Relaxed structures from a DFT study of the Al-terminated θ-CuAl2(110) / 7 atomic planes of Ti-terminated rock-salt TiN(111) / Al-terminated θ-CuAl2(110) junction

They can include metastable forms and reference structures, such as a clean host or a free molecule. Learned potentials proposed many of the starting structures, and made any amorphous part.

The stack (Al140Cu84N57Ti76), relaxed in r2SCAN under constraints:
357
Lattice="12.8327 0 0 -6.3203 11.2337 0 0 0 44" pbc="T T F"
Al 7.814 0.327 6.5
Al 3.245 1.932 6.5
Al -1.324 3.537 6.5
Al 6.939 5.142 6.5
Al 2.37 6.746 6.5
Al -2.2 8.351 6.5
Al 6.064 9.956 6.5
Cu 1.398 0.327 7.26
Cu 11.946 1.13 7.26
Cu 9.661 1.932 7.26
Cu 7.377 2.734 7.26
Cu 5.092 3.537 7.26
Cu 2.807 4.339 7.26
Cu 0.523 5.142 7.26
Cu -1.762 5.944 7.26
Cu 8.786 6.746 7.26
Cu 6.501 7.549 7.26
Cu 4.217 8.351 7.26
Cu 1.932 9.154 7.26
Cu -0.353 9.956 7.26
Cu -2.637 10.758 7.26
Al 5.53 1.13 8.019
Al 0.96 2.734 8.019
Al 9.224 4.339 8.019
Al 4.654 5.944 8.019
Al 0.085 7.549 8.019
Al -4.484 9.154 8.019
Al 3.779 10.758 8.019
Al 0 0.001 9.372
Al 2.796 0.653 9.372
Al 8.264 1.606 9.372
Al 11.059 2.258 9.372
Al 3.694 3.21 9.372
Al 6.49 3.863 9.372
Al -0.875 4.815 9.372
Al 1.921 5.468 9.372
Al 7.388 6.42 9.372
Al -2.649 7.073 9.372
Al 2.819 8.025 9.372
Al 5.614 8.678 9.372
Al -1.751 9.63 9.372
Al 1.045 10.282 9.372
Al 5.53 1.13 10.725
Al 0.96 2.734 10.725
Al 9.224 4.339 10.725
Al 4.654 5.944 10.725
Al 0.085 7.549 10.725
Al -4.484 9.154 10.725
Al 3.779 10.758 10.725
Cu -1.763 5.943 11.438
Cu 1.401 0.324 11.468
Cu 11.937 1.162 11.517
Cu 9.646 1.947 11.499
Cu 7.359 2.713 11.506
Cu 5.088 3.54 11.513
Cu 2.802 4.343 11.487
Cu 0.515 5.162 11.474
Cu 8.796 6.728 11.48
Cu 6.51 7.547 11.494
Cu 4.223 8.344 11.514
Cu 1.952 9.17 11.503
Cu -0.335 9.941 11.496
Cu -2.624 10.727 11.521
Al 3.233 1.951 12.033
Al 6.072 9.937 12.019
Al 6.951 5.149 12.096
Al 2.358 6.74 12.115
Al 7.814 0.325 12.229
Al -1.325 3.571 12.212
Al -2.197 8.319 12.216
Al 0.647 1.602 13.557
Al 5.821 2.184 13.607
Al 1.334 4.15 13.577
Al 3.983 4.663 13.622
Al -3.105 5.724 13.582
Al -0.418 6.169 13.57
Al 5.346 7.206 13.636
Al 7.978 7.734 13.601
Al 3.51 9.704 13.608
Al -4.148 10.28 13.569
Al 10.535 1.24 13.709
Al 8.526 3.089 13.685
Al 0.801 8.781 13.681
Al -1.196 10.641 13.71
Al 5.973 10.618 14.535
Al 3.383 1.248 14.558
Al 6.447 4.652 14.646
Al 2.91 7.255 14.672
Al 7.846 0.322 14.875
Al -1.806 3.671 14.863
Al -1.725 8.218 14.865
Cu 1.402 0.34 15.766
Cu 4.522 3.25 15.827
Cu 2.382 5.18 15.811
Cu -1.742 5.946 15.828
Cu -0.752 1.648 15.881
Cu 9.391 2.173 15.943
Cu 7.006 2.647 15.912
Al 1.861 2.779 15.905
Cu 0.13 4.459 15.941
Cu 6.907 6.705 15.856
Cu 4.81 8.59 15.862
Al 7.461 9.117 15.943
Cu 2.327 9.274 15.927
Cu -0.072 9.678 15.931
Cu -2.752 10.27 15.903
Al 8.778 4.73 15.993
Al 4.645 5.885 15.991
Al 0.573 7.15 15.974
Cu -3.644 7.414 15.962
Al 5.463 0.749 16.06
Al 3.938 11.119 16.056
Ti 7.831 0.331 17.893
Ti 2.821 0.96 18.026
Ti -1.94 4.423 18.027
Ti -1.544 7.467 18.035
Ti 6.522 10.94 18.02
Ti 0.418 2.673 18.146
Ti 3.151 3.895 18.135
Ti 5.91 5.031 18.097
Ti 3.44 6.866 18.088
Ti 6.189 7.979 18.146
Ti -3.912 9.219 18.149
Ti 10.55 1.472 18.204
Ti 5.503 2.155 18.221
Ti 8.223 3.263 18.201
Ti 0.776 5.65 18.185
Ti 8.565 6.239 18.188
Ti 1.106 8.621 18.203
Ti 3.835 9.737 18.226
Ti -1.212 10.411 18.206
N -2.564 6.039 19.243
N -4.578 10.795 19.223
N 9.501 0.117 19.292
N 4.463 0.75 19.305
N -0.584 1.286 19.277
N 7.185 1.895 19.291
N 2.117 2.498 19.279
N 9.899 3.079 19.292
N 4.825 3.712 19.298
N -0.249 4.26 19.263
N 7.553 4.858 19.306
N 2.474 5.458 19.28
N 5.17 6.619 19.28
N 0.102 7.226 19.312
N 7.894 7.824 19.279
N 2.802 8.401 19.314
N -2.226 8.994 19.262
N 5.554 9.576 19.271
N 0.487 10.206 19.284
Ti 1.101 1.106 20.449
Ti 6.174 0.533 20.491
Ti 8.859 1.692 20.487
Ti 3.792 2.303 20.498
Ti -1.253 2.898 20.49
Ti 6.515 3.511 20.532
Ti 1.453 4.071 20.499
Ti 9.236 4.659 20.506
Ti 4.164 5.265 20.477
Ti -0.905 5.84 20.461
Ti 6.88 6.44 20.504
Ti 1.816 7.028 20.513
Ti -3.238 7.632 20.492
Ti 4.51 8.205 20.509
Ti -0.561 8.795 20.513
Ti 7.231 9.386 20.482
Ti 2.161 10 20.504
Ti -2.88 10.585 20.482
Ti 4.915 11.157 20.503
N 2.777 0.919 21.739
N 10.551 1.513 21.747
N 0.438 2.686 21.744
N -1.908 4.473 21.747
N -3.902 9.186 21.747
N 6.58 10.971 21.736
N 7.832 0.338 21.759
N 5.485 2.11 21.765
N 8.206 3.296 21.764
N 3.138 3.878 21.759
N 5.852 5.063 21.769
N 0.789 5.646 21.755
N 8.562 6.241 21.763
N 3.495 6.837 21.766
N -1.554 7.417 21.751
N 6.218 8.012 21.756
N 1.15 8.616 21.772
N 3.856 9.785 21.761
N -1.196 10.378 21.757
Ti 9.529 0.132 22.998
Ti 4.478 0.714 23.006
Ti -0.579 1.329 22.999
Ti 7.174 1.933 23.019
Ti 2.099 2.49 23.025
Ti 9.871 3.098 23.003
Ti 4.809 3.68 23.032
Ti -0.214 4.263 23.011
Ti 2.504 5.454 23.013
Ti -2.573 6.049 23.013
Ti 5.187 6.619 23.003
Ti 0.133 7.232 23.021
Ti 7.906 7.808 23.033
Ti -2.22 8.999 23.037
Ti 5.535 9.587 23.007
Ti 0.486 10.184 23.035
Ti -4.572 10.749 22.969
Ti 7.551 4.873 23.056
Ti 2.83 8.431 23.056
N 6.155 0.538 24.232
N 1.083 1.116 24.217
N 8.879 1.769 24.199
N 3.799 2.273 24.223
N -1.22 2.895 24.192
N 4.14 5.251 24.246
N -0.868 5.853 24.212
N 1.824 7.042 24.218
N -3.226 7.618 24.236
N 4.51 8.234 24.245
N 7.235 9.392 24.209
N -2.87 10.523 24.206
N 4.879 11.169 24.205
N 6.518 3.485 24.269
N 1.467 4.042 24.254
N 9.231 4.684 24.273
N 6.886 6.439 24.259
N -0.525 8.82 24.263
N 2.172 9.994 24.272
Ti 7.878 0.418 25.266
Ti 2.767 0.831 25.253
Ti 10.57 1.545 25.287
Ti -1.867 4.481 25.287
Ti 5.812 5.074 25.341
Ti 0.816 5.623 25.315
Ti 6.192 8.036 25.334
Ti 6.549 10.972 25.298
Ti 5.482 2.095 25.413
Ti 3.161 3.827 25.388
Ti 3.504 6.832 25.366
Ti -1.519 7.407 25.38
Ti -3.926 9.207 25.406
Ti -1.181 10.4 25.412
Ti 8.242 3.301 25.494
Ti 8.582 6.265 25.46
Ti 1.148 8.605 25.464
Ti 3.857 9.845 25.497
Ti 0.436 2.653 25.59
Al 11.022 3.065 27.469
Al 1.943 6.443 27.535
Al 5.737 9.579 27.473
Cu 11.614 0.719 27.611
Cu 9.22 1.362 27.62
Al 2.828 1.822 27.55
Cu -0.036 4.718 27.641
Al 6.796 4.678 27.628
Al -2.748 8.006 27.569
Al 0.97 10.984 27.611
Cu 1.121 0.056 27.654
Cu 6.984 2.219 27.699
Cu 4.738 3.316 27.665
Cu -2.346 5.546 27.651
Cu 6.109 7.08 27.719
Cu 3.861 8.035 27.696
Cu -2.954 10.493 27.653
Cu 2.261 4.092 27.836
Cu -0.752 9.348 27.778
Cu 8.336 6.452 28.132
Cu 1.612 8.749 28.063
Al 4.286 5.593 28.419
Al 5.079 0.811 28.526
Al -0.429 7.041 28.461
Al -4.884 8.921 28.635
Al 0.478 2.391 28.715
Al 3.47 10.37 28.658
Al 8.873 3.777 28.754
Al 2.426 0.317 29.901
Al 7.868 1.197 29.925
Al 10.624 1.724 29.858
Al 3.309 2.999 29.909
Al 6.071 3.352 29.914
Al -1.314 4.467 29.886
Al 1.422 5.088 29.942
Al 5.228 8.246 29.914
Al -2.139 9.345 29.922
Al 6.192 10.928 29.866
Al -3.01 6.693 30.029
Al 2.498 7.623 30.018
Al 0.615 9.835 30.027
Al 6.922 5.991 30.052
Al 5.128 0.74 31.246
Al 4.254 5.575 31.194
Al -0.323 7.15 31.212
Al -4.886 8.765 31.298
Al 3.378 10.352 31.32
Al 0.564 2.355 31.351
Al 8.82 3.95 31.373
Cu 11.546 0.737 32.02
Cu 9.27 1.533 32.02
Cu 6.969 2.33 32.036
Cu 4.687 3.153 32.019
Cu 2.416 3.971 32.036
Cu 0.118 4.756 32.035
Cu -2.152 5.537 32.047
Cu 6.098 7.179 32.048
Cu -0.774 9.56 32.048
Cu -3.047 10.389 32.021
Cu -5.329 11.177 32.016
Cu 8.388 6.363 32.06
Cu 3.826 7.963 32.058
Cu 1.518 8.744 32.062
Al 2.843 1.543 32.785
Al -1.726 3.148 32.785
Al 6.537 4.753 32.785
Al 1.968 6.358 32.785
Al -2.602 7.962 32.785
Al 5.661 9.567 32.785
Al 1.092 11.172 32.785
Al 10.146 0.414 34.138
Al 0.109 1.067 34.138
Al 5.577 2.019 34.138
Al 8.373 2.672 34.138
Al 1.007 3.624 34.138
Al 3.803 4.277 34.138
Al 9.271 5.229 34.138
Al -0.766 5.882 34.138
Al 4.701 6.834 34.138
Al 7.497 7.486 34.138
Al 0.132 8.438 34.138
Al 2.928 9.091 34.138
Al -4.437 10.043 34.138
Al -1.642 10.696 34.138
Al 2.843 1.543 35.491
Al -1.726 3.148 35.491
Al 6.537 4.753 35.491
Al 1.968 6.358 35.491
Al -2.602 7.962 35.491
Al 5.661 9.567 35.491
Al 1.092 11.172 35.491
Cu 11.544 0.741 36.25
Cu 9.259 1.543 36.25
Cu 6.975 2.346 36.25
Cu 4.69 3.148 36.25
Cu 2.405 3.95 36.25
Cu 0.121 4.753 36.25
Cu -2.164 5.555 36.25
Cu 8.384 6.358 36.25
Cu 6.099 7.16 36.25
Cu 3.815 7.962 36.25
Cu 1.53 8.765 36.25
Cu -0.755 9.567 36.25
Cu -3.04 10.37 36.25
Cu -5.324 11.172 36.25
Al 5.128 0.741 37.01
Al 0.558 2.346 37.01
Al 8.822 3.95 37.01
Al 4.252 5.555 37.01
Al -0.317 7.16 37.01
Al -4.886 8.765 37.01
Al 3.377 10.37 37.01

The stack (Al136Cu82N57Ti76), relaxed in r2SCAN under constraints:
351
Lattice="12.8327 0 0 -6.3203 11.2337 0 0 0 44" pbc="T T F"
Al 1.285 0.929 6.5
Al 9.548 2.534 6.5
Al 4.979 4.138 6.5
Al 0.409 5.743 6.5
Al 8.672 7.348 6.5
Al 4.103 8.953 6.5
Al -0.466 10.558 6.5
Cu 9.986 0.126 7.26
Cu 7.701 0.929 7.26
Cu 5.416 1.731 7.26
Cu 3.132 2.534 7.26
Cu 0.847 3.336 7.26
Cu -1.438 4.138 7.26
Cu 9.11 4.941 7.26
Cu 6.825 5.743 7.26
Cu 4.541 6.546 7.26
Cu 2.256 7.348 7.26
Cu -0.029 8.151 7.26
Cu -2.313 8.953 7.26
Cu -4.598 9.755 7.26
Cu 5.95 10.558 7.26
Al 3.569 0.126 8.019
Al 11.833 1.731 8.019
Al 7.263 3.336 8.019
Al 2.694 4.941 8.019
Al -1.876 6.546 8.019
Al 6.388 8.151 8.019
Al 1.818 9.755 8.019
Al 6.303 0.602 9.372
Al 9.099 1.255 9.372
Al 1.734 2.207 9.372
Al 4.529 2.86 9.372
Al 9.997 3.812 9.372
Al -0.04 4.465 9.372
Al 5.428 5.417 9.372
Al 8.223 6.07 9.372
Al 0.858 7.022 9.372
Al 3.654 7.675 9.372
Al -3.711 8.627 9.372
Al -0.915 9.279 9.372
Al 4.552 10.231 9.372
Al -5.485 10.884 9.372
Al 3.569 0.126 10.725
Al 11.833 1.731 10.725
Al 7.263 3.336 10.725
Al 2.694 4.941 10.725
Al -1.876 6.546 10.725
Al 6.388 8.151 10.725
Al 1.818 9.755 10.725
Cu 9.092 4.937 11.446
Cu 4.557 6.534 11.436
Cu 2.265 7.356 11.438
Cu -0.037 8.18 11.442
Cu 9.984 0.126 11.495
Cu 7.672 0.914 11.484
Cu 5.408 1.737 11.507
Cu 3.154 2.558 11.491
Cu 0.844 3.319 11.486
Cu -1.455 4.124 11.466
Cu 6.822 5.744 11.465
Cu -2.309 8.951 11.471
Cu -4.577 9.761 11.451
Cu 5.958 10.559 11.481
Al 0.416 5.754 12.123
Al 1.317 0.922 12.201
Al 9.512 2.537 12.204
Al 8.674 7.348 12.21
Al 4.094 8.945 12.277
Al 4.979 4.146 12.392
Al -0.47 10.559 12.359
Al 3.208 6.325 13.479
Al 5.93 6.929 13.505
Al -1.39 7.759 13.522
Al 1.338 8.358 13.493
Al 11.389 0.332 13.596
Al 6.761 1.994 13.644
Al -0.599 3.038 13.562
Al 2.196 3.68 13.578
Al 7.563 4.607 13.561
Al -2.495 5.143 13.558
Al 7.007 9.538 13.566
Al -3.042 10.094 13.575
Al 2.28 11.066 13.569
Al 4.031 1.534 13.675
Al 0.217 5.547 14.751
Al 1.551 0.885 14.93
Al 9.278 2.61 14.937
Al -4.139 7.38 14.892
Al 4.111 9.099 15.033
Al -0.736 10.726 15.239
Al 5.082 4.072 15.313
Cu 7.715 0.932 15.71
Cu 8.821 4.922 15.671
Cu 6.669 5.779 15.656
Cu 4.452 6.811 15.652
Cu 0.132 7.757 15.67
Cu -2.125 8.885 15.69
Cu -4.294 9.829 15.691
Cu 9.986 0.146 15.769
Cu 5.38 1.762 15.829
Cu 3.035 2.653 15.758
Cu 0.769 3.391 15.768
Cu -1.655 4.067 15.77
Al 2.662 5.247 15.788
Al 6.493 8.212 15.84
Al 1.618 9.63 15.755
Cu 6.131 10.569 15.765
Al 11.854 1.703 15.878
Al -1.99 6.446 15.864
Ti 1.473 1.384 17.818
Ti 9.371 1.986 17.836
Ti 6.965 3.743 17.784
Ti 2.273 7.311 17.815
Ti -2.458 10.853 17.806
Ti 6.574 0.772 17.947
Ti 4.608 5.502 17.891
Ti -0.399 6.08 17.893
Ti 4.956 8.493 17.941
Ti -0.097 9.082 17.895
Ti 4.268 2.583 17.97
Ti 1.902 4.292 18.043
Ti 9.737 4.938 17.99
Ti 7.339 6.709 17.95
Ti -2.823 7.893 17.952
Ti -5.206 9.634 18.002
Ti 2.638 10.29 18.011
Ti 11.625 0.21 18.06
Ti -0.782 3.156 18.07
N 3.21 1.183 19.027
N 8.657 3.554 19.03
N 6.321 5.314 19.041
N -1.106 7.682 19.049
N -0.78 10.644 19.036
N 0.508 0.004 19.1
N 8.291 0.621 19.073
N 5.962 2.377 19.056
N 0.893 2.924 19.14
N 3.602 4.14 19.102
N -1.444 4.747 19.133
N 1.268 5.924 19.065
N 9.024 6.499 19.09
N 3.947 7.084 19.053
N 6.633 8.267 19.14
N 1.601 8.865 19.066
N -3.472 9.482 19.06
N 4.309 10.045 19.125
N 10.994 1.787 19.151
Ti 7.644 2.187 20.242
Ti 9.967 0.403 20.329
Ti 4.916 0.974 20.262
Ti -0.121 1.576 20.341
Ti 2.575 2.741 20.308
Ti 10.338 3.348 20.321
Ti 5.298 3.954 20.274
Ti 0.223 4.539 20.342
Ti 7.995 5.123 20.275
Ti 2.94 5.726 20.285
Ti -2.119 6.315 20.31
Ti 5.639 6.897 20.292
Ti 0.597 7.492 20.251
Ti -4.486 8.075 20.31
Ti 3.29 8.664 20.295
Ti -1.775 9.284 20.255
Ti 5.991 9.847 20.348
Ti 0.926 10.447 20.286
Ti -4.111 11.05 20.273
N 6.607 0.8 21.519
N 4.265 2.561 21.543
N 6.983 3.758 21.537
N 2.267 7.29 21.546
N -2.803 7.896 21.544
N -0.082 9.064 21.518
N -2.434 10.85 21.532
N 11.665 0.193 21.595
N 1.554 1.376 21.581
N 9.32 1.986 21.558
N -0.799 3.162 21.596
N 1.922 4.33 21.569
N 9.685 4.936 21.567
N 4.626 5.523 21.556
N -0.44 6.113 21.556
N 7.326 6.703 21.557
N 4.969 8.468 21.576
N -5.146 9.665 21.57
N 2.632 10.24 21.556
Ti 8.305 0.589 22.785
Ti 3.231 1.176 22.84
Ti 11.025 1.779 22.829
Ti 5.96 2.379 22.766
Ti 8.661 3.562 22.819
Ti 3.605 4.151 22.803
Ti 6.313 5.329 22.822
Ti 1.238 5.911 22.803
Ti 9.011 6.5 22.827
Ti 3.956 7.104 22.838
Ti -1.104 7.687 22.77
Ti 6.654 8.272 22.84
Ti 1.614 8.879 22.792
Ti -3.456 9.485 22.805
Ti -0.76 10.65 22.772
Ti 0.523 0.019 22.851
Ti 0.894 2.943 22.858
Ti -1.477 4.734 22.862
Ti 4.308 10.039 22.872
N 9.981 0.372 24.042
N 4.932 0.989 24.013
N 7.643 2.181 23.989
N 10.351 3.361 24.048
N 5.318 3.959 23.972
N 2.928 5.727 24.024
N -2.15 6.302 24.047
N 0.563 7.479 23.98
N -4.483 8.086 24.011
N -1.774 9.301 23.973
N 0.958 10.439 23.963
N -0.101 1.582 24.077
N 2.592 2.745 24.052
N 0.225 4.544 24.064
N 8.005 5.143 24.06
N 5.631 6.912 24.073
N 3.295 8.672 24.084
N 5.99 9.849 24.057
N -4.091 11.043 24.086
Ti -0.099 9.069 25.043
Ti 6.647 0.782 25.053
Ti 9.313 1.938 25.105
Ti 4.326 2.592 25.111
Ti 2.215 7.288 25.123
Ti -2.783 7.935 25.07
Ti -5.149 9.644 25.142
Ti 11.698 0.221 25.168
Ti -0.782 3.145 25.218
Ti 6.995 3.734 25.171
Ti 1.943 4.333 25.161
Ti 4.613 5.516 25.163
Ti -0.483 6.146 25.22
Ti 7.344 6.724 25.222
Ti 1.578 1.375 25.305
Ti 9.679 4.914 25.296
Ti 4.987 8.483 25.33
Ti 2.581 10.24 25.278
Ti -2.353 10.842 25.295
Al 1.107 5.779 27.249
Al 0.094 10.523 27.234
Cu 8.288 0.84 27.344
Cu 5.819 1.657 27.347
Al 5.459 4.012 27.274
Al -3.53 6.966 27.324
Cu 0.774 8.159 27.343
Cu -1.649 8.831 27.345
Cu 6.567 10.447 27.285
Cu 10.558 0.052 27.405
Cu 3.409 2.397 27.421
Al 10.348 2.584 27.36
Cu 1.236 3.34 27.423
Cu -1.022 4.477 27.441
Cu 3.129 7.306 27.443
Cu -3.916 9.566 27.353
Cu 7.498 5.417 27.462
Cu 5.28 6.446 27.456
Al 6.88 8.139 27.809
Al -0.133 1.483 27.866
Al 7.852 3.126 28.062
Al 3.884 0.106 28.181
Al 3.256 4.844 28.218
Al 2.669 9.616 28.181
Al -1.09 6.681 28.375
Al -4.915 10.684 29.437
Al 6.881 0.662 29.514
Al 9.669 1.155 29.544
Al 2.157 2.129 29.537
Al 4.939 2.686 29.546
Al -3.079 8.541 29.535
Al 5.188 10.225 29.473
Al 10.608 3.867 29.619
Al 0.504 4.467 29.591
Al 6.017 5.296 29.609
Al 8.738 5.901 29.636
Al 1.612 7.082 29.555
Al 4.385 7.615 29.553
Al -0.284 9.19 29.553
Al 6.969 8.076 30.724
Al -0.415 1.663 30.752
Al 7.855 3.278 30.826
Al 4.118 0.068 30.911
Al 3.274 4.875 30.901
Al 2.436 9.686 30.912
Al -1.301 6.468 30.998
Cu 10.597 0.075 31.63
Cu 8.284 0.864 31.618
Cu 5.99 1.665 31.631
Cu 1.424 3.271 31.641
Cu 5.125 6.478 31.649
Cu 0.571 8.099 31.648
Cu -1.729 8.904 31.627
Cu -4.038 9.664 31.622
Cu 6.541 10.485 31.606
Cu 3.692 2.462 31.662
Cu -0.849 4.041 31.671
Cu 9.682 4.865 31.675
Cu 7.39 5.686 31.678
Cu 2.856 7.285 31.668
Al 1.866 0.862 32.389
Al 10.129 2.467 32.389
Al 5.56 4.071 32.389
Al 0.99 5.676 32.389
Al -3.579 7.281 32.389
Al 4.684 8.886 32.389
Al 0.115 10.491 32.389
Al 11.965 0.386 33.742
Al 4.6 1.338 33.742
Al 7.395 1.991 33.742
Al 0.03 2.943 33.742
Al 2.826 3.595 33.742
Al 8.293 4.547 33.742
Al -1.743 5.2 33.742
Al 3.724 6.152 33.742
Al 6.52 6.805 33.742
Al -0.845 7.757 33.742
Al 1.951 8.41 33.742
Al 7.418 9.362 33.742
Al -2.619 10.015 33.742
Al 2.849 10.967 33.742
Al 1.866 0.862 35.095
Al 10.129 2.467 35.095
Al 5.56 4.071 35.095
Al 0.99 5.676 35.095
Al -3.579 7.281 35.095
Al 4.684 8.886 35.095
Al 0.115 10.491 35.095
Cu 10.567 0.059 35.854
Cu 8.282 0.862 35.854
Cu 5.997 1.664 35.854
Cu 3.713 2.467 35.854
Cu 1.428 3.269 35.854
Cu -0.857 4.071 35.854
Cu 9.691 4.874 35.854
Cu 7.407 5.676 35.854
Cu 5.122 6.479 35.854
Cu 2.837 7.281 35.854
Cu 0.553 8.083 35.854
Cu -1.732 8.886 35.854
Cu -4.017 9.688 35.854
Cu 6.531 10.491 35.854
Al 4.151 0.059 36.614
Al -0.419 1.664 36.614
Al 7.844 3.269 36.614
Al 3.275 4.874 36.614
Al -1.294 6.479 36.614
Al 6.969 8.083 36.614
Al 2.4 9.688 36.614

One of the parted halves (Al68Cu41N57Ti76), relaxed in r2SCAN with the first 49 atoms held:
242
Lattice="12.8327 0 0 -6.3203 11.2337 0 0 0 44" pbc="T T F"
Al 1.285 0.929 6.5
Al 9.548 2.534 6.5
Al 4.979 4.138 6.5
Al 0.409 5.743 6.5
Al 8.672 7.348 6.5
Al 4.103 8.953 6.5
Al -0.466 10.558 6.5
Cu 9.986 0.126 7.26
Cu 7.701 0.929 7.26
Cu 5.416 1.731 7.26
Cu 3.132 2.534 7.26
Cu 0.847 3.336 7.26
Cu -1.438 4.138 7.26
Cu 9.11 4.941 7.26
Cu 6.825 5.743 7.26
Cu 4.541 6.546 7.26
Cu 2.256 7.348 7.26
Cu -0.029 8.151 7.26
Cu -2.313 8.953 7.26
Cu -4.598 9.755 7.26
Cu 5.95 10.558 7.26
Al 3.569 0.126 8.019
Al 11.833 1.731 8.019
Al 7.263 3.336 8.019
Al 2.694 4.941 8.019
Al -1.876 6.546 8.019
Al 6.388 8.151 8.019
Al 1.818 9.755 8.019
Al 6.303 0.602 9.372
Al 9.099 1.255 9.372
Al 1.734 2.207 9.372
Al 4.529 2.86 9.372
Al 9.997 3.812 9.372
Al -0.04 4.465 9.372
Al 5.428 5.417 9.372
Al 8.223 6.07 9.372
Al 0.858 7.022 9.372
Al 3.654 7.675 9.372
Al -3.711 8.627 9.372
Al -0.915 9.279 9.372
Al 4.552 10.231 9.372
Al -5.485 10.884 9.372
Al 3.569 0.126 10.725
Al 11.833 1.731 10.725
Al 7.263 3.336 10.725
Al 2.694 4.941 10.725
Al -1.876 6.546 10.725
Al 6.388 8.151 10.725
Al 1.818 9.755 10.725
Cu 9.092 4.937 11.446
Cu 4.557 6.536 11.435
Cu 2.265 7.357 11.437
Cu -0.037 8.182 11.443
Cu 9.983 0.126 11.498
Cu 7.672 0.914 11.485
Cu 5.407 1.736 11.51
Cu 3.154 2.558 11.493
Cu 0.844 3.319 11.485
Cu -1.457 4.122 11.467
Cu 6.822 5.744 11.464
Cu -2.308 8.952 11.474
Cu -4.576 9.76 11.453
Cu 5.958 10.558 11.481
Al 0.416 5.755 12.107
Al 1.317 0.922 12.199
Al 9.509 2.537 12.211
Al 8.675 7.348 12.213
Al 4.094 8.944 12.281
Al 4.978 4.147 12.39
Al -0.468 10.559 12.365
Al 3.211 6.323 13.478
Al 5.93 6.929 13.504
Al -1.391 7.754 13.524
Al 1.338 8.355 13.494
Al 11.385 0.32 13.599
Al 6.762 1.996 13.644
Al -0.604 3.023 13.558
Al 2.192 3.683 13.58
Al 7.563 4.607 13.559
Al -2.5 5.139 13.559
Al 7.01 9.534 13.567
Al -3.036 10.094 13.579
Al 2.277 11.063 13.571
Al 4.032 1.542 13.681
Al 0.195 5.536 14.724
Al 1.545 0.894 14.922
Al 9.27 2.61 14.945
Al -4.135 7.386 14.894
Al 4.104 9.092 15.036
Al 5.057 4.085 15.3
Al -0.75 10.735 15.261
Cu 7.711 0.932 15.711
Cu 8.817 4.927 15.67
Cu 6.663 5.773 15.651
Cu 4.449 6.804 15.653
Cu 0.141 7.736 15.673
Cu -2.122 8.878 15.693
Cu -4.288 9.843 15.692
Cu 9.979 0.137 15.771
Cu 5.384 1.777 15.829
Cu 3.028 2.663 15.762
Cu 0.758 3.392 15.767
Cu -1.661 4.061 15.769
Al 2.631 5.268 15.789
Al 6.493 8.208 15.838
Al 1.604 9.63 15.756
Cu 6.133 10.564 15.761
Al 11.847 1.695 15.876
Al -1.991 6.44 15.866
Ti 1.469 1.37 17.811
Ti 9.366 1.971 17.838
Ti 6.96 3.726 17.783
Ti 2.269 7.3 17.822
Ti -2.455 10.834 17.814
Ti 6.569 0.755 17.947
Ti 4.603 5.488 17.886
Ti -0.399 6.067 17.892
Ti 7.338 6.694 17.944
Ti 4.953 8.479 17.935
Ti -0.099 9.068 17.899
Ti 4.264 2.565 17.971
Ti 1.9 4.277 18.038
Ti 9.734 4.923 17.988
Ti -2.824 7.879 17.953
Ti -5.206 9.617 17.996
Ti 2.634 10.276 18.012
Ti 11.622 0.196 18.054
Ti -0.787 3.145 18.065
N 3.21 1.167 19.028
N 8.651 3.535 19.032
N 6.317 5.297 19.041
N -0.781 10.628 19.05
N 8.283 0.606 19.08
N 5.957 2.361 19.063
N 0.89 2.911 19.139
N 3.599 4.127 19.104
N -1.447 4.734 19.136
N 1.267 5.913 19.07
N 9.023 6.484 19.092
N 3.943 7.069 19.056
N -1.107 7.668 19.058
N 6.634 8.251 19.136
N 1.596 8.854 19.076
N -3.471 9.463 19.066
N 4.306 10.033 19.125
N -5.814 11.222 19.098
N 10.989 1.772 19.15
Ti 9.958 0.391 20.327
Ti 4.917 0.958 20.272
Ti -0.128 1.562 20.335
Ti 7.635 2.17 20.254
Ti 2.573 2.726 20.302
Ti 10.334 3.333 20.318
Ti 5.294 3.936 20.276
Ti 0.223 4.529 20.334
Ti 7.992 5.104 20.268
Ti 2.936 5.71 20.29
Ti -2.12 6.302 20.312
Ti 5.637 6.881 20.281
Ti 0.593 7.481 20.265
Ti -4.485 8.059 20.311
Ti 3.285 8.652 20.292
Ti -1.774 9.269 20.267
Ti 5.99 9.831 20.335
Ti 0.924 10.432 20.299
Ti -4.114 11.032 20.264
N 6.6 0.781 21.539
N 4.265 2.548 21.544
N 6.972 3.734 21.537
N 4.621 5.502 21.546
N 7.327 6.683 21.547
N 2.263 7.28 21.548
N -0.084 9.054 21.538
N -2.429 10.83 21.535
N 11.658 0.182 21.578
N 1.551 1.362 21.561
N 9.308 1.968 21.557
N -0.805 3.147 21.578
N 1.918 4.323 21.563
N 9.675 4.921 21.558
N -0.435 6.107 21.555
N -2.793 7.88 21.55
N 4.972 8.452 21.558
N -5.138 9.648 21.559
N 2.621 10.234 21.557
Ti 8.285 0.584 22.817
Ti 3.233 1.169 22.811
Ti 11.003 1.763 22.836
Ti 5.943 2.354 22.805
Ti 0.887 2.946 22.835
Ti 8.652 3.54 22.817
Ti 3.598 4.127 22.819
Ti -1.466 4.721 22.834
Ti 6.307 5.309 22.81
Ti 1.248 5.905 22.823
Ti 9.016 6.492 22.823
Ti 3.956 7.082 22.817
Ti -1.102 7.68 22.811
Ti 6.667 8.264 22.826
Ti 1.607 8.859 22.816
Ti -3.453 9.45 22.815
Ti 4.314 10.039 22.835
Ti -0.743 10.633 22.812
Ti -5.799 11.221 22.831
N 9.977 0.384 24.04
N 4.923 0.976 24.027
N -0.139 1.566 24.045
N 7.631 2.16 24.029
N 2.577 2.747 24.036
N 10.342 3.344 24.042
N 5.288 3.931 24.027
N 0.226 4.525 24.043
N 7.995 5.115 24.033
N 2.937 5.704 24.034
N -2.126 6.302 24.034
N 5.646 6.885 24.033
N 0.586 7.481 24.033
N -4.474 8.073 24.034
N 3.294 8.658 24.036
N -1.762 9.255 24.028
N 6.008 9.842 24.041
N 0.946 10.436 24.03
N -4.108 11.026 24.033
Ti 11.668 0.187 25.172
Ti 6.609 0.78 25.158
Ti 1.554 1.369 25.17
Ti 9.317 1.963 25.168
Ti 4.265 2.552 25.158
Ti -0.799 3.146 25.174
Ti 6.972 3.735 25.158
Ti 1.916 4.328 25.166
Ti 9.684 4.921 25.166
Ti 4.626 5.508 25.161
Ti -0.437 6.105 25.167
Ti 7.335 6.692 25.162
Ti 2.274 7.283 25.164
Ti -2.785 7.877 25.161
Ti 4.984 8.463 25.168
Ti -0.076 9.059 25.159
Ti -5.134 9.647 25.167
Ti 2.634 10.239 25.166
Ti -2.42 10.832 25.159
